Relaxed surfaces of AgZn2GaTe4 (I-42m)

Miller indices refer to the conventional cell with roughly a = 6.2 Å, c = 12.2 Å. A slab's termination, or an adsorbate's site, needn't be the most stable one. Unless it was free, the lattice is the bulk crystal's, which may come from another functional.

A (110) slab (3 Ag, 3 Ga, 12 Te and 6 Zn atoms), relaxed in r2SCAN with the first 8 atoms held:
24
Lattice="7.5151 0 0 -2.3401 7.1414 0 0 0 25.5053" pbc="T T F"
Ga 0 0 11.61
Te 2.509 0.804 11.61
Ag 2.587 3.571 11.61
Te 5.192 4.506 11.61
Te 6.252 0.915 13.733
Zn 3.758 0 13.815
Zn -1.17 3.571 13.815
Te 1.324 4.486 13.896
Te 2.742 0.87 7.05
Te 5.202 4.265 7.05
Ag -1.963 6.868 7.748
Ga 2.963 3.299 7.781
Te 1.295 4.507 9.321
Zn 3.718 0.043 9.351
Zn 6.292 3.595 9.351
Te 6.224 0.935 9.521
Te 2.508 0.912 15.969
Ga 2.612 3.553 16.03
Te 5.089 4.474 15.969
Ag 7.268 0.179 16.269
Zn -0.889 3.192 17.639
Zn 1.864 6.993 17.639
Te 1.421 4.416 18.206
Te 6.248 0.918 18.728

A (102) slab (5 Ag, 5 Ga, 20 Te and 10 Zn atoms), relaxed in r2SCAN:
40
Lattice="6.2362 0 0 0 17.4266 0 0 0 23.246" pbc="T T F"
Te 1.314 6.562 6.862
Te 1.754 2.351 6.993
Te 1.661 15.04 7.126
Te 1.568 10.766 7.307
Ag 0.469 0.05 7.654
Zn 0.367 4.314 7.83
Ga 0.311 8.605 7.952
Zn 0.348 13 7.962
Ag 2.763 6.446 9.249
Zn 2.915 2.111 9.292
Ga 3.014 15.229 9.329
Te 4.524 17.383 9.329
Te 4.567 4.268 9.453
Zn 3.068 10.796 9.515
Te 4.502 13.009 9.46
Te 4.593 8.622 9.613
Zn 6.123 17.378 11.422
Te 1.403 2.121 11.536
Te 1.55 15.268 11.548
Ga 6.053 4.25 11.623
Ag 0.011 12.963 11.623
Te 1.403 6.379 11.71
Te 1.55 10.659 11.698
Zn 6.123 8.548 11.824
Te 4.593 17.305 13.633
Zn 3.068 15.13 13.731
Te 4.567 4.232 13.793
Te 4.502 12.917 13.786
Te 4.524 8.543 13.917
Ga 3.014 10.697 13.917
Ag 2.763 2.054 13.997
Zn 2.915 6.389 13.954
Zn 0.348 12.926 15.284
Ga 0.311 17.322 15.294
Zn 0.367 4.186 15.416
Ag 0.469 8.45 15.592
Te 1.568 15.161 15.939
Te 1.661 10.887 16.12
Te 1.754 6.148 16.253
Te 1.314 1.938 16.384

A (001) slab (3 Ag, 3 Ga, 12 Te and 6 Zn atoms), relaxed in r2SCAN:
24
Lattice="6.2362 0 0 0 6.2362 0 0 0 32.6559" pbc="T T F"
Te 1.852 1.513 8.59
Zn 0 3.118 8.626
Te 4.384 4.724 8.59
Ag 0 0 10.085
Ga 3.118 3.118 10.281
Te 4.658 1.604 11.794
Te 1.578 4.632 11.794
Zn 3.118 0 13.266
Zn 0 3.118 13.299
Te 1.508 1.5 14.768
Te 4.728 4.736 14.768
Ga 0 0 16.328
Ag 3.118 3.118 16.328
Te 4.728 1.5 17.888
Te 1.508 4.736 17.888
Zn 3.118 0 19.39
Zn 0 3.118 19.357
Te 1.578 1.604 20.862
Te 4.658 4.632 20.862
Ga 3.118 3.118 22.375
Ag 0 0 22.571
Zn 0 3.118 24.03
Te 4.384 1.513 24.066
Te 1.852 4.724 24.066

A (101) slab (6 Ag, 6 Ga, 24 Te and 12 Zn atoms), relaxed in r2SCAN with the first 22 atoms held:
48
Lattice="7.5151 0 0 -2.3401 11.3482 0 0 0 31.0501" pbc="T T F"
Te 1.263 4.501 12.023
Te 3.851 10.176 12.023
Ag 4.928 1.18 12.75
Ag 0 6.854 12.75
Te 2.323 0.591 13.477
Te 4.911 6.265 13.477
Zn 1.17 2.893 14.138
Zn 3.758 8.568 14.138
Te 6.191 2.381 14.9
Te 1.263 8.055 14.9
Ga 4.928 4.607 15.525
Ga 0 10.281 15.525
Te 2.418 4.101 16.15
Te 5.006 9.775 16.15
Zn 6.098 0.646 16.913
Zn 1.17 6.32 16.913
Te 3.603 0.007 17.573
Te 6.191 5.681 17.573
Ag 2.34 2.36 18.3
Ag 4.928 8.034 18.3
Te -0.264 1.771 19.027
Te 2.323 7.445 19.027
Te 0.079 5.13 7.84
Te 2.324 10.502 7.763
Ag 7.091 0.048 8.045
Zn 4.021 1.243 9.106
Te 3.756 6.763 9.192
Zn -1.161 6.903 9.179
Te 1.399 1.303 9.422
Ga 0.088 3.602 9.857
Ga 2.646 9.011 9.955
Te 5.114 2.979 10.631
Te 0.095 8.651 10.643
Zn 3.705 5.204 11.319
Zn -1.197 10.839 11.385
Zn 6.222 4.094 19.727
Zn 1.173 9.729 19.673
Te 3.64 3.657 20.364
Te -1.351 9.317 20.447
Ga 2.285 5.816 21.11
Ga 7.274 0.256 21.183
Te 2.345 11.123 21.637
Zn 2.931 1.761 21.94
Te -0.136 5.139 21.858
Zn 5.786 7.185 21.852
Ag 2.725 8.927 22.989
Te 3.681 6.524 23.241
Te 0.858 1.254 23.258
